Relaxed surfaces of Zr6Pd16Al7 (Fm-3m)

Miller indices refer to the conventional cell with roughly a = 12.3 Å. A slab's termination, or an adsorbate's site, needn't be the most stable one. Unless it was free, the lattice is the bulk crystal's, which may come from another functional.

A (110) slab (14 Al, 32 Pd and 12 Zr atoms), relaxed in RPBE with the first 29 atoms held:
58
Lattice="8.8332 0 0 0 12.492 0 0 0 22.269" pbc="T T F"
Pd 2.714 1.982 6.249
Pd 6.12 1.982 6.249
Al 0 6.246 6.22
Al 4.417 6.246 6.246
Pd 2.714 10.51 6.249
Pd 6.12 10.51 6.249
Al 4.417 0 6.39
Zr 0 2.625 6.445
Pd 2.087 4.815 6.357
Pd 6.746 4.815 6.357
Pd 2.087 7.677 6.357
Pd 6.746 7.677 6.357
Zr 0 9.867 6.445
Pd 4.417 4.196 7.799
Pd 4.417 8.296 7.799
Zr 1.792 0 8.042
Zr 7.041 0 8.042
Pd 0 4.776 8.329
Pd 0 7.716 8.329
Al 2.208 3.123 8.458
Al 6.625 3.123 8.458
Al 2.208 9.369 8.458
Al 6.625 9.369 8.458
Pd 4.417 1.47 8.588
Pd 4.417 11.022 8.588
Zr 2.625 6.246 8.875
Zr 6.209 6.246 8.875
Pd 0 2.017 9.102
Pd 0 10.475 9.102
Al 0 0 10.671
Al 4.417 0 10.71
Pd 2.316 1.477 10.659
Pd 6.517 1.477 10.659
Zr 4.417 3.739 10.703
Pd 1.573 4.224 10.657
Pd 7.26 4.224 10.657
Al 0 6.246 10.678
Pd 1.573 8.268 10.657
Pd 7.26 8.268 10.657
Zr 4.417 8.753 10.703
Pd 2.316 11.015 10.659
Pd 6.517 11.015 10.659
Zr 2.577 6.246 12.336
Zr 6.256 6.246 12.336
Pd 0 1.953 12.398
Pd 0 10.539 12.398
Pd 4.417 1.604 12.761
Pd 4.417 10.888 12.761
Al 2.205 3.135 12.917
Al 6.629 3.135 12.917
Al 2.205 9.357 12.917
Al 6.629 9.357 12.917
Zr 1.989 0 12.968
Zr 6.844 0 12.968
Pd 0 4.817 12.962
Pd 0 7.675 12.962
Pd 4.417 4.434 13.434
Pd 4.417 8.058 13.434

A (110) slab (14 Al, 32 Pd and 12 Zr atoms), relaxed in RPBE with the first 29 atoms held:
58
Lattice="8.8332 0 0 0 12.492 0 0 0 22.269" pbc="T T F"
Pd 4.417 4.421 6.35
Pd 4.417 8.071 6.35
Zr 1.99 0 6.797
Zr 6.843 0 6.797
Pd 0 4.818 6.8
Pd 0 7.674 6.8
Al 2.208 3.131 6.857
Al 6.625 3.131 6.857
Al 2.208 9.361 6.857
Al 6.625 9.361 6.857
Pd 4.417 1.593 7.01
Pd 4.417 10.899 7.01
Pd 0 1.954 7.377
Zr 2.586 6.246 7.442
Zr 6.247 6.246 7.442
Pd 0 10.538 7.377
Al 0 0 9.102
Al 4.417 0 9.102
Pd 2.338 1.47 9.102
Pd 6.495 1.47 9.102
Zr 4.417 3.712 9.102
Pd 1.564 4.229 9.102
Pd 7.269 4.229 9.102
Al 0 6.246 9.102
Pd 1.564 8.263 9.102
Pd 7.269 8.263 9.102
Zr 4.417 8.78 9.102
Pd 2.338 11.022 9.102
Pd 6.495 11.022 9.102
Pd 0 2.03 10.686
Pd 0 10.462 10.686
Zr 2.629 6.246 10.942
Zr 6.204 6.246 10.942
Pd 4.417 1.476 11.178
Pd 4.417 11.016 11.178
Al 2.244 3.128 11.314
Al 6.589 3.128 11.314
Al 2.244 9.364 11.314
Al 6.589 9.364 11.314
Pd 0 4.789 11.414
Pd 0 7.703 11.414
Zr 1.871 0 11.665
Zr 6.962 0 11.665
Pd 4.417 4.205 12.006
Pd 4.417 8.287 12.006
Zr 0 2.707 13.32
Zr 0 9.785 13.32
Al 4.417 0 13.395
Pd 2.08 4.812 13.428
Pd 6.753 4.812 13.428
Pd 2.08 7.68 13.428
Pd 6.753 7.68 13.428
Pd 2.695 1.963 13.519
Pd 6.139 1.963 13.519
Al 0 6.246 13.548
Pd 2.695 10.529 13.519
Pd 6.139 10.529 13.519
Al 4.417 6.246 13.568

A (110) slab with H added as an adsorbate (14 Al, 1 H, 32 Pd and 12 Zr atoms), relaxed in RPBE with the first 29 atoms held:
59
Lattice="8.8332 0 0 0 12.492 0 0 0 22.269" pbc="T T F"
Pd 4.417 4.421 6.35
Pd 4.417 8.071 6.35
Zr 1.99 0 6.797
Zr 6.843 0 6.797
Pd 0 4.818 6.8
Pd 0 7.674 6.8
Al 2.208 3.131 6.857
Al 6.625 3.131 6.857
Al 2.208 9.361 6.857
Al 6.625 9.361 6.857
Pd 4.417 1.593 7.01
Pd 4.417 10.899 7.01
Pd 0 1.954 7.377
Zr 2.586 6.246 7.442
Zr 6.247 6.246 7.442
Pd 0 10.538 7.377
Al 0 0 9.102
Al 4.417 0 9.102
Pd 2.338 1.47 9.102
Pd 6.495 1.47 9.102
Zr 4.417 3.712 9.102
Pd 1.564 4.229 9.102
Pd 7.269 4.229 9.102
Al 0 6.246 9.102
Pd 1.564 8.263 9.102
Pd 7.269 8.263 9.102
Zr 4.417 8.78 9.102
Pd 2.338 11.022 9.102
Pd 6.495 11.022 9.102
Pd 0 2.075 10.593
Pd 0 10.442 10.656
Zr 2.623 6.244 10.946
Zr 6.21 6.244 10.946
Pd 4.417 1.478 11.165
Pd 4.417 11.01 11.174
Al 2.235 3.118 11.315
Al 6.598 3.118 11.315
Al 2.244 9.382 11.312
Al 6.589 9.382 11.312
Pd 0 4.783 11.428
Pd 0 7.708 11.413
Zr 1.762 0.015 11.75
Zr 7.072 0.015 11.75
Pd 4.417 4.204 11.994
Pd 4.417 8.278 11.994
H 0 0.273 12.988
Zr 0 2.505 13.267
Zr 0 9.829 13.31
Al 4.417 0 13.364
Pd 2.079 4.81 13.422
Pd 6.754 4.81 13.422
Pd 2.081 7.683 13.424
Pd 6.752 7.683 13.424
Pd 2.752 2.001 13.521
Pd 6.081 2.001 13.521
Al 0 6.249 13.537
Pd 2.717 10.505 13.523
Pd 6.117 10.505 13.523
Al 4.417 6.24 13.572

A (110) slab with H added as an adsorbate (14 Al, 1 H, 32 Pd and 12 Zr atoms), relaxed in RPBE with the first 29 atoms held:
59
Lattice="8.8332 0 0 0 12.492 0 0 0 22.269" pbc="T T F"
Pd 4.417 4.421 6.35
Pd 4.417 8.071 6.35
Zr 1.99 0 6.797
Zr 6.843 0 6.797
Pd 0 4.818 6.8
Pd 0 7.674 6.8
Al 2.208 3.131 6.857
Al 6.625 3.131 6.857
Al 2.208 9.361 6.857
Al 6.625 9.361 6.857
Pd 4.417 1.593 7.01
Pd 4.417 10.899 7.01
Pd 0 1.954 7.377
Zr 2.586 6.246 7.442
Zr 6.247 6.246 7.442
Pd 0 10.538 7.377
Al 0 0 9.102
Al 4.417 0 9.102
Pd 2.338 1.47 9.102
Pd 6.495 1.47 9.102
Zr 4.417 3.712 9.102
Pd 1.564 4.229 9.102
Pd 7.269 4.229 9.102
Al 0 6.246 9.102
Pd 1.564 8.263 9.102
Pd 7.269 8.263 9.102
Zr 4.417 8.78 9.102
Pd 2.338 11.022 9.102
Pd 6.495 11.022 9.102
Pd 0 2.062 10.619
Pd 0 10.43 10.619
Zr 2.621 6.246 10.95
Zr 6.212 6.246 10.95
Pd 4.417 1.48 11.169
Pd 4.417 11.012 11.169
Al 2.239 3.115 11.314
Al 6.594 3.115 11.314
Al 2.239 9.377 11.314
Al 6.594 9.377 11.314
Pd 0 4.779 11.424
Pd 0 7.713 11.424
Zr 1.764 0 11.745
Zr 7.069 0 11.745
Pd 4.417 4.208 11.996
Pd 4.417 8.284 11.996
H 0 0 13.006
Zr 0 2.55 13.281
Zr 0 9.942 13.281
Al 4.417 0 13.362
Pd 2.077 4.807 13.424
Pd 6.757 4.807 13.424
Pd 2.077 7.685 13.424
Pd 6.757 7.685 13.424
Pd 2.736 1.994 13.524
Pd 6.097 1.994 13.524
Al 0 6.246 13.532
Pd 2.736 10.498 13.524
Pd 6.097 10.498 13.524
Al 4.417 6.246 13.571
